Relaxed structures: monolayer GaTe on Ca2N

The learned potential PET-MAD placed the sheet on the contact. DFT then relaxed the sheet and the contact's outer planes.

The sheet on a slab of the contact (Ca36Ga14N18Te14), relaxed in r2SCAN+rVV10:
82
Lattice="-2.0319 10.5582 0 -8.1277 -7.0388 0 0 0 30.7342" pbc="T T F"
Ca -5.418 -4.692 7.017
Ca -2.709 -2.346 7.017
Ca -6.096 -1.173 7.017
Ca 0 0 7.017
Ca -3.386 1.173 7.017
Ca -6.773 2.346 7.017
Ca -0.677 3.519 7.017
Ca -4.064 4.692 7.017
Ca -1.355 7.039 7.017
N -6.773 -3.128 8.191
N -4.064 -0.782 8.191
N -7.45 0.391 8.191
N -1.355 1.564 8.191
N -4.741 2.737 8.191
N -8.128 3.91 8.191
N -2.032 5.084 8.191
N -5.418 6.257 8.191
N -2.709 8.603 8.191
Ca -7.45 -5.084 9.512
Ca -4.741 -2.737 9.512
Ca -8.128 -1.564 9.512
Ca -2.032 -0.391 9.512
Ca -5.418 0.782 9.512
Ca -8.805 1.955 9.512
Ca -2.709 3.128 9.512
Ca -6.096 4.301 9.512
Ca -3.386 6.648 9.512
Ca -2.436 8.515 13.232
Ca -6.486 -3.204 13.329
Ca -3.814 -0.845 13.325
Ca -7.149 0.29 13.326
Ca -1.066 1.508 13.295
Ca -4.45 2.657 13.338
Ca -7.82 3.817 13.286
Ca -1.737 4.979 13.29
Ca -5.142 6.156 13.273
N -3.116 6.568 14.443
N -7.149 -5.189 14.582
N -4.474 -2.819 14.589
N -7.833 -1.658 14.611
N -1.754 -0.446 14.572
N -8.516 1.867 14.556
N -2.405 3.053 14.588
N -5.798 4.198 14.588
N -5.124 0.705 14.655
Ca -9.227 -0.087 15.722
Ca -9.875 3.412 15.698
Ca -4.478 8.149 15.706
Ca -8.47 -3.613 15.841
Ca -3.066 1.122 15.803
Ca -6.51 2.24 15.811
Ca -3.749 4.631 15.804
Ca -7.145 5.76 15.771
Ca -5.831 -1.25 15.887
Te -3.161 6.809 18.086
Te -6.037 -3.454 18.429
Te -7.713 0.2 18.506
Te -2.007 3.548 18.641
Te -3.79 -0.153 18.703
Te -5.857 3.728 18.691
Te -9.966 3.454 18.843
Ga -8.014 -2.202 19.688
Ga -5.747 1.246 19.89
Ga -1.838 1.264 19.881
Ga -7.988 4.875 19.874
Ga -4.803 5.927 20.044
Ga -2.871 8.45 20.225
Ga -3.306 -2.227 20.445
Ga -7.912 -2.181 22.156
Ga -3.897 5.053 22.175
Ga -1.881 1.269 22.323
Ga -5.82 1.364 22.339
Ga -7.935 4.93 22.314
Ga -1.856 8.254 22.409
Ga -3.941 -2.04 22.725
Te -1.871 3.74 23.337
Te -7.847 0.113 23.506
Te -9.948 3.679 23.516
Te -5.893 3.748 23.469
Te -6.055 -3.355 23.66
Te -3.873 0.37 23.842
Te -3.879 7.2 23.863
